Relaxed point defects in CuGa2AsSe2 (I-4m2)

Each is one defect in a periodic cell, named by the atoms that it adds and removes. Nearby atoms may have rearranged, and its site needn't be the most stable one. Unless it was free, the lattice is the bulk crystal's, which may come from another functional.

Cu in place of one As atom (As8Cu10Ga18Se18, charge -2), loosely relaxed in r2SCAN+rVV10:
54
Lattice="11.8413 0 0 0 11.8413 0 5.9206 5.9206 8.4205" pbc="T T T"
Cu 4.028 3.875 0.021
Cu 7.944 7.848 0.013
Cu 3.906 7.936 0.03
Se 2.019 4.097 1.23
Se 9.866 11.669 1.222
Se 5.946 7.887 1.347
Se 2.01 11.904 1.317
Se 9.911 3.833 1.396
Se 5.989 3.948 1.361
Se 9.916 7.786 1.393
Se 1.956 7.97 1.409
Se 5.934 11.859 1.367
Ga 13.537 2.17 2.709
Ga 9.937 5.803 2.845
Ga 5.931 5.914 2.816
Ga 13.764 5.953 2.811
Ga 9.884 9.789 2.793
Ga 5.898 9.862 2.799
Ga 13.733 9.979 2.806
Ga 10.154 13.465 2.805
Ga 5.94 13.818 2.864
As 3.858 13.837 4.103
As 8.015 13.761 4.137
As 3.942 5.913 4.206
As 7.924 5.877 4.219
As 3.909 9.893 4.196
As 7.882 9.854 4.208
Cu 11.88 13.849 4.207
As 11.867 5.825 4.313
As 11.789 9.988 4.278
Ga 11.848 7.909 5.547
Ga 3.946 7.901 5.598
Ga 7.893 7.869 5.615
Ga 7.82 11.856 5.623
Ga 15.674 11.907 5.571
Ga 11.496 12.126 5.611
Ga 3.983 15.736 5.604
Ga 8.007 15.704 5.611
Ga 12.04 15.503 5.707
Se 9.889 7.904 7.046
Se 5.816 11.885 7.02
Se 13.704 11.881 7.019
Se 5.998 15.767 7.008
Se 5.918 7.918 7.068
Se 13.819 7.959 7.051
Se 9.933 15.823 7.097
Se 9.701 11.837 7.193
Se 13.968 15.829 7.185
Cu 9.887 5.937 8.417
Cu 13.746 5.998 8.389
Cu 13.878 9.927 8.417
Cu 17.719 9.915 8.404
Cu 5.927 13.816 8.417
Cu 5.964 17.718 8.387

Cu in place of one As atom (As8Cu10Ga18Se18, charge -4), loosely relaxed in r2SCAN+rVV10:
54
Lattice="11.8413 0 0 0 11.8413 0 5.9206 5.9206 8.4205" pbc="T T T"
Cu 7.931 3.915 0.023
Cu 3.901 3.875 0.085
Cu 11.784 3.987 0.05
Cu 3.895 11.847 0.061
Cu 11.783 11.828 0.066
Se 5.941 3.949 1.343
Se 2.007 7.908 1.326
Se 5.926 7.892 1.272
Se 5.929 11.836 1.341
Se 1.944 3.95 1.37
Se 9.881 7.925 1.371
Se 1.95 11.878 1.391
Se 9.835 11.87 1.431
Se 9.868 3.95 1.455
Ga 5.89 5.938 2.774
Ga 9.897 5.936 2.809
Ga 13.721 5.923 2.759
Ga 5.882 9.84 2.771
Ga 9.89 9.896 2.817
Ga 13.711 9.877 2.767
Ga 5.947 13.808 2.873
Ga 10.552 13.791 3.127
Ga 13.228 13.796 3.131
As 3.866 13.811 4.096
As 8.04 13.799 4.132
As 3.907 5.906 4.181
As 7.866 5.919 4.197
As 3.903 9.878 4.187
As 7.857 9.859 4.199
As 11.822 5.85 4.266
As 11.815 9.957 4.29
Ga 12.231 15.255 5.048
Ga 12.291 12.353 5.076
Ga 7.845 7.884 5.625
Ga 11.821 7.89 5.56
Ga 15.766 7.889 5.593
Ga 3.958 11.905 5.592
Ga 7.861 11.875 5.613
Ga 3.954 15.718 5.595
Ga 7.856 15.732 5.61
Cu 10.485 13.802 5.763
Se 9.824 11.757 6.998
Se 13.856 15.796 7.023
Se 9.799 15.861 7.023
Se 5.878 7.928 7.096
Se 9.845 7.893 7.066
Se 13.804 7.894 7.063
Se 13.879 11.822 7.05
Se 5.899 11.87 7.055
Se 5.899 15.835 7.057
Cu 9.828 13.785 8.263
Cu 5.915 13.832 8.415
Cu 13.853 13.802 8.359
Cu 13.82 17.719 8.405

Cu in place of one As atom (As8Cu10Ga18Se18, charge -1, atomic moments summing to 0.7 μB), loosely relaxed in r2SCAN+rVV10:
54
Lattice="11.8413 0 0 0 11.8413 0 5.9206 5.9206 8.4205" pbc="T T T"
Cu 4.018 3.909 0.004
Cu 7.959 7.872 0.045
Cu 3.907 7.903 0.063
Se 2.013 4.022 1.233
Se 2.016 11.808 1.244
Se 9.919 3.907 1.349
Se 9.89 11.744 1.263
Se 5.978 3.942 1.363
Se 9.932 7.835 1.406
Se 1.948 7.906 1.417
Se 5.951 7.886 1.358
Se 5.955 11.858 1.375
Ga 13.53 1.997 2.608
Ga 10.136 13.644 2.749
Ga 5.916 5.909 2.816
Ga 13.76 5.885 2.816
Ga 9.893 9.837 2.81
Ga 5.906 9.858 2.805
Ga 13.755 9.922 2.8
Ga 9.919 5.851 2.852
Ga 5.919 13.817 2.858
As 3.813 13.821 4.103
As 8.024 13.79 4.139
As 3.929 5.899 4.207
As 7.905 5.889 4.218
As 3.919 9.877 4.198
As 7.891 9.861 4.207
Cu 11.916 13.886 4.207
As 11.85 5.783 4.312
As 11.82 9.995 4.276
Ga 3.94 7.887 5.597
Ga 7.889 7.877 5.611
Ga 11.849 7.89 5.555
Ga 7.868 11.862 5.605
Ga 15.721 11.891 5.564
Ga 7.95 15.724 5.615
Ga 15.755 15.731 5.6
Ga 11.672 12.106 5.666
Ga 11.869 15.5 5.805
Se 9.89 7.924 7.039
Se 5.866 11.902 7.007
Se 5.934 15.759 6.999
Se 5.915 7.922 7.057
Se 13.814 7.95 7.051
Se 13.777 11.887 7.066
Se 9.773 11.86 7.153
Se 9.839 15.826 7.168
Se 13.893 15.824 7.183
Cu 5.933 5.879 8.354
Cu 9.94 5.988 8.416
Cu 13.781 5.989 8.41
Cu 5.903 9.93 8.371
Cu 13.858 9.907 8.419
Cu 5.93 13.819 8.417

Cu in place of one As atom (As8Cu10Ga18Se18, charge -3, atomic moments summing to 0.7 μB), loosely relaxed in r2SCAN+rVV10:
54
Lattice="11.8413 0 0 0 11.8413 0 5.9206 5.9206 8.4205" pbc="T T T"
Cu 7.951 3.968 0.001
Cu 11.798 3.996 0.043
Cu 3.9 3.877 0.097
Cu 11.796 11.842 0.072
Cu 3.887 11.858 0.071
Se 5.959 3.952 1.332
Se 2.013 7.901 1.315
Se 5.938 7.888 1.271
Se 5.933 11.845 1.335
Se 1.941 3.939 1.385
Se 9.895 3.918 1.447
Se 9.882 7.888 1.369
Se 1.953 11.887 1.405
Se 9.838 11.853 1.42
Ga 5.895 5.937 2.773
Ga 9.898 5.908 2.821
Ga 13.737 5.932 2.764
Ga 5.894 9.839 2.762
Ga 9.881 9.868 2.806
Ga 13.739 9.87 2.756
Ga 5.936 13.808 2.85
Ga 10.485 13.703 3.136
Ga 13.27 13.823 3.134
As 3.875 13.812 4.115
As 8.016 13.802 4.15
As 3.915 5.908 4.181
As 7.869 5.918 4.196
As 3.919 9.874 4.177
As 7.86 9.853 4.197
As 11.837 5.846 4.266
As 11.825 9.934 4.253
Ga 12.131 12.312 5.058
Ga 12.22 15.271 5.102
Ga 3.939 7.891 5.587
Ga 7.857 7.881 5.623
Ga 11.826 7.885 5.582
Ga 3.968 11.892 5.578
Ga 7.855 11.861 5.614
Ga 3.964 15.729 5.602
Ga 7.846 15.746 5.62
Cu 10.436 13.831 5.772
Se 9.826 11.758 7.008
Se 13.839 11.86 6.989
Se 13.87 15.807 7.039
Se 9.792 15.878 7.034
Se 5.889 7.931 7.089
Se 9.855 7.9 7.072
Se 13.818 7.921 7.064
Se 5.896 11.873 7.062
Se 5.898 15.837 7.072
Cu 9.84 13.793 8.274
Cu 13.814 5.904 8.396
Cu 13.868 13.798 8.35
Cu 17.757 13.84 8.419

Cu in place of one Ga atom (As9Cu10Ga17Se18, charge -2), relaxed in r2SCAN+rVV10:
54
Lattice="11.8413 0 0 0 11.8413 0 5.9206 5.9206 8.4205" pbc="T T T"
Cu 11.84 7.882 0.004
Cu 11.832 11.836 0.015
Se 2.007 3.944 1.334
Se 5.947 3.929 1.336
Se 9.899 3.937 1.349
Se 2.008 7.902 1.335
Se 5.94 7.895 1.328
Se 9.879 7.905 1.347
Se 5.929 11.828 1.348
Se 1.984 11.841 1.364
Se 9.869 11.839 1.362
Ga 13.732 1.989 2.826
Ga 1.962 5.92 2.763
Ga 5.916 5.912 2.772
Ga 9.875 5.92 2.772
Ga 5.904 9.845 2.813
Ga 9.934 9.848 2.84
Ga 13.722 9.841 2.835
Ga 5.904 13.8 2.811
Ga 9.926 13.82 2.834
As 3.943 5.915 4.195
As 7.894 5.917 4.194
As 11.841 5.93 4.192
As 3.92 9.88 4.207
As 7.898 9.884 4.201
As 3.919 13.789 4.205
As 7.898 13.793 4.199
As 11.83 9.989 4.303
As 11.832 13.705 4.279
Ga 11.833 3.899 5.536
Ga 11.837 7.944 5.55
Ga 7.898 7.906 5.603
Ga 15.776 7.902 5.605
Ga 7.892 15.767 5.605
Ga 15.771 15.765 5.605
Ga 7.941 11.838 5.675
Cu 11.847 11.85 5.709
Ga 15.73 11.834 5.682
Se 9.873 15.805 7.045
Se 13.8 15.795 7.047
Se 5.923 7.905 7.058
Se 9.874 7.896 7.053
Se 13.809 7.896 7.054
Se 9.88 11.846 7.061
Se 13.811 11.836 7.086
Se 5.924 11.856 7.054
Se 5.916 15.806 7.059
Cu 5.932 9.868 8.413
Cu 9.866 9.867 8.386
Cu 13.84 9.858 8.411
Cu 9.867 13.798 8.379
Cu 13.817 13.79 8.393
Cu 9.848 17.749 8.416
Cu 13.806 17.744 8.409

Cu in place of one Ga atom (As9Cu10Ga17Se18, charge -1, atomic moments summing to 0.8 μB), relaxed in r2SCAN+rVV10:
54
Lattice="11.8413 0 0 0 11.8413 0 5.9206 5.9206 8.4205" pbc="T T T"
Cu 0.006 7.892 0
Cu 11.834 11.843 0.011
Se 1.998 3.934 1.341
Se 5.952 3.939 1.33
Se 9.899 3.933 1.349
Se 2.007 7.894 1.333
Se 5.95 7.899 1.322
Se 5.929 11.833 1.338
Se 9.895 7.902 1.352
Se 1.984 11.832 1.356
Se 9.873 11.832 1.352
Ga 1.96 5.916 2.769
Ga 5.915 5.919 2.774
Ga 9.866 5.917 2.783
Ga 5.902 9.847 2.806
Ga 9.922 9.846 2.84
Ga 13.725 9.836 2.826
Ga 5.903 13.794 2.803
Ga 9.901 13.789 2.831
Ga 13.745 13.802 2.825
As 3.943 5.914 4.194
As 7.889 5.914 4.201
As 11.838 5.919 4.199
As 3.92 9.88 4.199
As 7.893 9.879 4.2
As 3.925 13.792 4.205
As 7.891 13.789 4.208
As 11.831 9.986 4.291
As 11.832 13.708 4.278
Ga 3.941 7.901 5.597
Ga 7.882 7.901 5.604
Ga 11.832 7.937 5.555
Ga 11.833 15.737 5.562
Ga 7.88 15.765 5.611
Ga 15.775 15.768 5.605
Ga 7.922 11.823 5.674
Cu 11.847 11.844 5.713
Ga 15.752 11.83 5.666
Se 5.915 7.909 7.062
Se 9.87 7.902 7.05
Se 13.813 7.911 7.05
Se 5.922 11.858 7.067
Se 9.881 11.852 7.058
Se 13.82 11.868 7.077
Se 5.911 15.81 7.065
Se 9.867 15.803 7.054
Se 13.807 15.807 7.058
Cu 13.807 5.919 8.407
Cu 5.929 9.873 8.418
Cu 9.863 9.866 8.395
Cu 13.847 9.88 8.4
Cu 9.872 13.795 8.383
Cu 13.845 13.805 8.397
Cu 9.848 17.753 8.412

Ga in place of one Se atom (As9Cu9Ga19Se17, charge +1), relaxed in r2SCAN+rVV10:
54
Lattice="11.8413 0 0 0 11.8413 0 5.9206 5.9206 8.4205" pbc="T T T"
Cu 11.832 0.024 0.026
Cu 3.947 0.082 0.029
Cu 7.881 0.073 0.037
Cu 0.008 3.933 0.002
Cu 3.95 3.9 0.021
Cu 7.908 3.908 0.02
Cu 11.857 7.881 0.07
Ga 5.952 7.892 1.191
Se 5.944 3.795 1.331
Se 1.996 3.93 1.355
Se 9.898 3.934 1.353
Se 2.056 7.905 1.393
Se 9.851 7.904 1.393
Se 1.986 11.858 1.363
Se 5.925 11.941 1.366
Se 9.877 11.859 1.366
Ga 5.919 5.802 2.616
Ga 5.89 9.869 2.638
Ga 2.005 5.873 2.824
Ga 9.858 5.872 2.826
Ga 9.831 9.909 2.844
Ga 13.837 9.908 2.843
Ga 1.985 13.812 2.821
Ga 9.854 13.816 2.819
Ga 5.914 13.786 2.885
As 4.01 5.896 4.178
As 7.845 5.907 4.169
As 11.853 5.922 4.206
As 3.998 9.878 4.192
As 7.829 9.873 4.186
As 11.838 9.859 4.213
As 11.841 13.813 4.222
As 3.934 13.801 4.273
As 7.906 13.808 4.266
Ga 3.965 7.887 5.577
Ga 7.848 7.891 5.58
Ga 11.834 7.887 5.628
Ga 7.878 11.804 5.639
Ga 11.85 11.831 5.621
Ga 7.834 15.787 5.646
Ga 11.822 15.785 5.612
Ga 15.802 11.795 5.651
Ga 15.787 15.782 5.657
Se 9.834 7.919 7.027
Se 13.838 7.913 7.033
Se 5.914 7.908 7.07
Se 9.899 11.807 7.093
Se 13.808 11.813 7.088
Se 5.933 11.867 7.114
Se 5.904 15.812 7.134
Se 9.873 15.888 7.109
Se 13.763 15.874 7.124
Cu 9.727 13.837 8.233
Cu 13.969 13.828 8.286

Ga in place of one Se atom (As9Cu9Ga19Se17, charge -1), loosely relaxed in r2SCAN+rVV10:
54
Lattice="11.8413 0 0 0 11.8413 0 5.9206 5.9206 8.4205" pbc="T T T"
Cu 11.841 3.912 0.023
Cu 11.836 11.837 0.026
Cu 3.946 0.086 0.053
Cu 7.872 0.084 0.059
Cu 3.96 3.893 0.071
Cu 7.863 3.953 0.062
Cu 11.877 7.863 0.065
Ga 6.005 7.769 0.955
Se 5.925 3.846 1.421
Se 1.986 3.935 1.388
Se 9.883 3.935 1.374
Se 2.078 7.9 1.392
Se 9.857 7.913 1.356
Se 1.985 11.854 1.388
Se 5.924 11.863 1.386
Se 9.885 11.856 1.382
Ga 5.766 6.016 2.609
Ga 5.897 9.641 2.555
Ga 9.794 5.911 2.822
Ga 9.847 9.88 2.85
Ga 5.922 13.756 2.845
Ga 9.867 13.814 2.847
Ga 13.828 5.895 2.854
Ga 2.028 9.885 2.863
Ga 2.009 13.811 2.857
As 3.961 5.878 4.236
As 7.777 5.916 4.152
As 11.807 5.954 4.2
As 4.043 9.848 4.181
As 7.825 9.846 4.16
As 11.857 9.882 4.231
As 3.967 13.768 4.284
As 7.904 13.786 4.269
As 11.858 13.825 4.256
Ga 7.858 3.973 5.602
Ga 11.866 3.983 5.622
Ga 3.939 7.885 5.594
Ga 7.869 7.879 5.575
Ga 11.841 7.908 5.649
Ga 7.883 11.766 5.629
Ga 3.97 15.775 5.636
Ga 15.786 11.739 5.654
Ga 11.881 11.848 5.673
Se 9.838 7.931 7.045
Se 13.848 15.936 7.049
Se 5.916 7.892 7.074
Se 13.826 7.957 7.073
Se 5.943 11.837 7.114
Se 9.892 11.794 7.097
Se 13.843 11.872 7.125
Se 5.938 15.786 7.118
Se 9.872 15.926 7.059
Cu 9.669 13.867 8.14
Cu 13.937 13.932 8.259

Ga in place of one Se atom (As9Cu9Ga19Se17, charge -3), loosely relaxed in r2SCAN+rVV10:
54
Lattice="11.8413 0 0 0 11.8413 0 5.9206 5.9206 8.4205" pbc="T T T"
Cu 3.953 0.118 0.025
Cu 0.022 3.891 0.004
Cu 7.881 4.07 0.024
Cu 3.955 3.99 0.051
Cu 7.805 8.432 0.456
Ga 5.67 7.437 0.832
Se 5.987 11.838 1.273
Se 5.934 3.769 1.401
Se 1.99 3.925 1.398
Se 9.907 3.97 1.385
Se 1.851 7.894 1.389
Se 1.999 11.856 1.377
Se 9.924 11.862 1.397
Se 9.947 7.958 1.452
Ga 6.224 9.446 2.131
Ga 5.951 5.919 2.644
Ga 2.036 5.916 2.83
Ga 2.181 9.849 2.848
Ga 5.82 13.678 2.834
Ga 9.873 5.941 2.86
Ga 9.834 13.831 2.852
Ga 13.838 13.801 2.884
Ga 9.981 9.922 2.956
As 4.357 9.758 3.887
As 7.859 9.808 4.097
As 4.03 5.807 4.187
As 7.873 5.886 4.21
As 11.885 5.98 4.243
As 7.834 13.751 4.222
As 12.013 10.005 4.313
As 3.905 13.608 4.331
As 11.818 13.856 4.281
Ga 4.071 7.897 5.426
Ga 7.95 7.897 5.568
Ga 11.938 7.98 5.646
Ga 7.779 11.707 5.575
Ga 3.935 15.68 5.583
Ga 7.86 15.752 5.591
Ga 11.84 4.012 5.669
Ga 15.416 11.391 5.758
Ga 11.783 11.945 5.832
Se 5.976 7.87 7.036
Se 9.924 7.989 7.048
Se 13.981 8.066 7.005
Se 5.846 11.76 7.03
Se 9.817 15.941 7.039
Se 9.687 11.882 7.078
Se 5.911 15.764 7.072
Se 13.849 15.946 7.075
Se 13.488 12.236 7.548
Cu 17.676 13.711 8.334
Cu 9.582 13.945 8.305
Cu 13.875 6.11 8.386
Cu 5.933 17.732 8.419

Ga in place of one Se atom (As9Cu9Ga19Se17, charge -2, atomic moments summing to 0.7 μB), loosely relaxed in r2SCAN+rVV10:
54
Lattice="11.8413 0 0 0 11.8413 0 5.9206 5.9206 8.4205" pbc="T T T"
Cu 3.965 0.08 0.022
Cu 0.025 3.895 0.004
Cu 7.885 4.088 0.007
Cu 3.961 3.921 0.057
Cu 7.779 8.454 0.421
Ga 5.715 7.459 0.905
Se 5.995 11.846 1.282
Se 5.941 3.754 1.394
Se 1.993 3.911 1.387
Se 9.901 3.98 1.365
Se 1.92 7.884 1.395
Se 9.92 7.986 1.428
Se 2.007 11.851 1.366
Se 9.933 11.878 1.384
Ga 6.241 9.513 2.221
Ga 5.812 5.844 2.667
Ga 9.844 2.003 2.834
Ga 1.99 5.882 2.831
Ga 9.83 5.95 2.83
Ga 2.194 9.866 2.845
Ga 10.007 9.944 2.933
Ga 5.841 13.673 2.855
Ga 13.849 13.793 2.873
As 4.341 9.773 3.937
As 7.908 9.843 4.115
As 3.956 5.795 4.231
As 7.813 5.906 4.165
As 11.835 5.984 4.225
As 7.859 13.771 4.233
As 12.028 9.992 4.295
As 3.912 13.606 4.331
As 11.829 13.854 4.261
Ga 4.054 7.9 5.451
Ga 7.846 3.939 5.586
Ga 11.836 4.007 5.644
Ga 7.924 7.898 5.558
Ga 11.922 7.976 5.639
Ga 7.782 11.75 5.596
Ga 15.765 15.655 5.61
Ga 15.46 11.423 5.781
Ga 11.825 11.942 5.795
Se 5.967 7.88 7.037
Se 9.899 7.945 7.029
Se 13.954 8.072 7.008
Se 5.875 11.788 7.063
Se 9.751 11.801 7.067
Se 5.912 15.771 7.079
Se 9.828 15.895 7.056
Se 13.825 15.976 7.068
Se 13.521 12.245 7.517
Cu 9.579 13.854 8.223
Cu 13.882 6.124 8.399
Cu 17.716 13.737 8.382
Cu 5.943 17.741 8.412

Ga in place of one Cu atom (As9Cu8Ga19Se18, charge +2), loosely relaxed in r2SCAN+rVV10:
54
Lattice="11.8413 0 0 0 11.8413 0 5.9206 5.9206 8.4205" pbc="T T T"
Cu 11.842 3.972 0.038
Cu 11.844 7.86 0.029
Se 5.938 3.95 1.337
Se 2.006 3.964 1.333
Se 9.873 3.959 1.337
Se 2.007 7.882 1.322
Se 5.938 7.891 1.336
Se 9.873 7.883 1.326
Se 2.023 11.845 1.349
Se 5.925 11.836 1.343
Se 9.838 11.847 1.36
Ga 5.914 1.98 2.769
Ga 9.873 2.052 2.834
Ga 13.796 2.051 2.825
Ga 1.966 5.923 2.789
Ga 5.921 5.918 2.77
Ga 9.883 5.921 2.788
Ga 5.909 9.844 2.781
Ga 9.867 9.779 2.828
Ga 13.795 9.781 2.821
As 3.953 5.918 4.19
As 7.898 5.92 4.185
As 11.846 5.928 4.204
As 3.945 9.868 4.204
As 7.877 9.875 4.212
As 11.835 9.873 4.222
As 3.953 13.799 4.198
As 7.875 13.796 4.208
As 11.838 13.819 4.228
Ga 15.699 3.949 5.581
Ga 7.968 3.954 5.579
Ga 11.84 3.965 5.621
Ga 7.966 7.879 5.587
Ga 11.841 7.886 5.623
Ga 15.702 7.879 5.589
Ga 7.899 11.833 5.644
Ga 11.835 11.841 5.641
Ga 15.761 11.83 5.628
Se 5.921 7.947 7.064
Se 9.88 7.93 7.076
Se 13.802 7.925 7.089
Se 5.911 11.851 7.066
Se 9.868 11.861 7.075
Se 13.808 11.859 7.075
Se 5.922 15.759 7.051
Se 9.877 15.797 7.072
Se 13.802 15.795 7.084
Ga 5.921 5.923 8.415
Cu 9.883 5.925 8.374
Cu 13.779 5.922 8.385
Cu 9.879 9.881 8.416
Cu 13.805 9.881 8.418
Cu 9.883 13.81 8.411
Cu 13.803 13.804 8.415

Ga in place of one Cu atom (As9Cu8Ga19Se18, charge +1, atomic moments summing to 0.7 μB), relaxed in r2SCAN+rVV10:
54
Lattice="11.8413 0 0 0 11.8413 0 5.9206 5.9206 8.4205" pbc="T T T"
Cu 11.84 3.964 0.007
Cu 11.838 7.869 0.037
Se 1.993 3.951 1.332
Se 5.934 3.956 1.344
Se 9.879 3.953 1.332
Se 2.001 7.878 1.329
Se 5.931 7.888 1.344
Se 9.866 7.875 1.331
Se 5.944 11.841 1.348
Se 2.058 11.822 1.421
Se 9.831 11.83 1.364
Ga 5.911 1.98 2.78
Ga 9.875 2.027 2.815
Ga 13.816 2.032 2.817
Ga 1.966 5.911 2.776
Ga 5.903 5.917 2.797
Ga 9.877 5.91 2.792
Ga 2.001 9.781 2.828
Ga 9.874 9.788 2.824
Ga 5.912 9.85 2.786
As 3.928 5.935 4.204
As 7.895 5.925 4.196
As 11.845 5.926 4.204
As 11.853 9.848 4.207
As 3.954 9.876 4.206
As 7.889 9.874 4.2
As 3.951 13.811 4.21
As 7.885 13.805 4.205
As 11.844 13.817 4.217
Ga 7.945 3.954 5.594
Ga 11.826 3.96 5.618
Ga 15.708 3.954 5.586
Ga 7.949 7.899 5.593
Ga 11.827 7.885 5.635
Ga 15.701 7.923 5.585
Ga 7.899 11.832 5.631
Ga 11.833 11.824 5.615
Ga 15.766 11.834 5.624
Se 5.9 7.982 6.992
Se 5.908 15.755 7.047
Se 9.867 7.915 7.08
Se 13.795 7.922 7.08
Se 5.917 11.865 7.062
Se 9.874 11.857 7.068
Se 13.804 11.853 7.068
Se 9.87 15.803 7.079
Se 13.793 15.789 7.077
Cu 9.881 5.921 8.407
Cu 13.789 5.918 8.373
Ga 5.979 5.982 8.417
Cu 9.873 9.874 8.416
Cu 13.802 9.876 8.418
Cu 9.875 13.806 8.413
Cu 13.794 13.797 8.415

Se in place of one As atom (As24Cu25Ga50Se51, charge +1), relaxed in r2SCAN+rVV10:
150
Lattice="-9.8677 -9.8677 -8.4205 -9.8677 9.8677 -8.4205 9.8677 -9.8677 -8.4205" pbc="T T T"
Ga -7.873 -11.851 -22.46
Ga -7.803 -7.894 -22.521
Se -9.865 -7.889 -21.051
As -5.907 -11.853 -21.049
As -5.91 -7.89 -21.03
Ga -5.909 -9.884 -19.643
Ga -13.824 -5.899 -19.641
Ga -5.908 -5.897 -19.643
Ga -9.865 -5.828 -19.579
Se -3.944 -13.816 -18.186
Se -7.889 -9.853 -18.185
Se -3.948 -9.869 -18.188
Se -11.844 -5.939 -18.185
Se -7.887 -5.941 -18.185
Se -3.947 -5.924 -18.189
Se -15.79 -1.977 -18.186
Se -11.838 -1.98 -18.186
Se -7.895 -1.98 -18.185
Se -3.943 -1.978 -18.186
Cu -3.951 -11.845 -16.84
Cu -0.005 -11.843 -16.842
Cu -7.898 -7.9 -16.81
Cu -3.949 -7.899 -16.84
Cu -0.005 -7.899 -16.841
Cu -11.846 -3.957 -16.841
Cu -7.901 -3.958 -16.841
Cu -3.951 -3.953 -16.84
Cu -0.006 -3.955 -16.841
Cu -15.798 -0.005 -16.841
Cu -11.847 -0.005 -16.841
Cu -7.9 -0.005 -16.84
Cu -3.949 -0.005 -16.842
Se -1.96 -15.785 -15.495
Se -5.923 -11.839 -15.495
Se -1.975 -11.842 -15.494
Se -9.871 -7.894 -15.479
Se -5.916 -7.894 -15.489
Se -1.975 -7.895 -15.493
Se -5.924 -3.951 -15.496
Se -13.818 -3.949 -15.496
Se -9.871 -3.947 -15.494
Se -1.976 -3.944 -15.492
Se -17.78 -0.005 -15.498
Se -13.822 0.001 -15.496
Se -9.871 -0.001 -15.494
Se -5.92 0.002 -15.496
Se -1.962 -0.005 -15.498
Ga -5.931 -1.974 -14.05
Ga -13.807 1.975 -14.051
Ga -2.061 1.972 -14.102
Ga -1.991 -13.803 -14.04
Ga 1.995 -13.803 -14.039
Ga -5.921 -9.869 -14.04
Ga -1.972 -9.867 -14.039
Ga 1.975 -9.866 -14.04
Ga -13.814 -5.918 -14.04
Ga -9.868 -5.914 -14.037
Ga -5.92 -5.92 -14.04
Ga -1.972 -5.923 -14.04
Ga 1.975 -5.921 -14.04
Ga -13.805 -1.973 -14.049
Ga -9.867 -1.972 -14.044
Ga -1.991 -1.983 -14.037
Ga -9.867 1.974 -14.048
Ga -5.927 1.974 -14.049
As 0.002 -13.805 -12.652
As -3.958 -13.802 -12.631
As 3.963 -13.798 -12.631
As -7.893 -9.867 -12.63
As -3.946 -9.867 -12.63
As 0.002 -9.868 -12.628
As 3.948 -9.865 -12.63
As -11.841 -5.92 -12.63
As -7.893 -5.92 -12.63
As -3.945 -5.922 -12.63
As 0.002 -5.921 -12.629
As 3.948 -5.923 -12.629
As -11.84 -1.972 -12.631
As -7.895 -1.972 -12.63
As -3.96 -1.985 -12.63
As 0.003 -1.982 -12.649
As -11.841 1.976 -12.633
As -7.894 1.976 -12.632
As -3.954 1.978 -12.611
Ga -7.891 -11.84 -11.22
Ga -3.945 -11.831 -11.211
Ga 0.002 -11.834 -11.211
Ga 3.949 -11.829 -11.21
Ga -7.887 -7.894 -11.222
Ga -3.944 -7.894 -11.216
Ga 0.002 -7.894 -11.213
Ga 3.947 -7.894 -11.215
Ga -3.946 -3.956 -11.211
Ga 0.002 -3.954 -11.211
Ga 3.949 -3.957 -11.212
Ga -11.842 -3.946 -11.22
Ga -7.893 -3.947 -11.22
Ga 0.002 -0.087 -11.16
Ga -11.84 0.002 -11.221
Ga -7.895 0.002 -11.221
Ga -3.955 -0.016 -11.223
Ga -11.838 3.949 -11.221
Ga -7.894 3.949 -11.221
Se -9.867 -7.897 -9.78
Se -5.92 -7.897 -9.767
Se -1.973 -7.897 -9.767
Se 1.976 -7.897 -9.766
Se 5.922 -7.896 -9.766
Se -9.868 -3.943 -9.771
Se -5.923 -3.949 -9.764
Se -1.971 -3.945 -9.765
Se 1.974 -3.945 -9.765
Se -9.868 -0.001 -9.769
Se -5.917 -0.001 -9.769
Se -1.977 0.014 -9.763
Se -9.866 3.944 -9.768
Se -5.919 3.943 -9.767
Se -9.866 7.884 -9.771
Cu -9.873 -5.925 -8.448
Cu -5.932 -5.927 -8.419
Cu -1.978 -5.925 -8.42
Cu 1.969 -5.925 -8.42
Cu 5.921 -5.925 -8.419
Cu -5.927 -1.977 -8.42
Cu -1.978 -1.974 -8.42
Cu 1.969 -1.973 -8.42
Cu -5.93 1.967 -8.419
Cu -1.979 1.969 -8.389
Cu -5.927 5.914 -8.42
Se -7.915 -5.916 -7.075
Se -3.954 -5.922 -7.076
Se -0.002 -5.92 -7.074
Se 3.948 -5.922 -7.075
Se -7.898 -1.974 -7.073
Se -3.951 -1.971 -7.074
Se -0.003 -1.974 -7.074
Se -7.898 1.974 -7.071
Se -3.958 1.974 -7.067
Se -7.899 5.922 -7.073
Ga -3.935 -3.947 -5.629
Ga 0.001 -3.948 -5.625
Ga 3.938 -3.947 -5.628
Ga -3.946 -0.001 -5.62
Ga 0.001 -0.007 -5.617
As -1.97 -3.945 -4.21
As 1.972 -3.946 -4.211
As -1.972 0.002 -4.209
Ga -1.973 -1.972 -2.799
Ga -1.979 1.974 -2.801
Cu -0.007 -0.006 -0.027
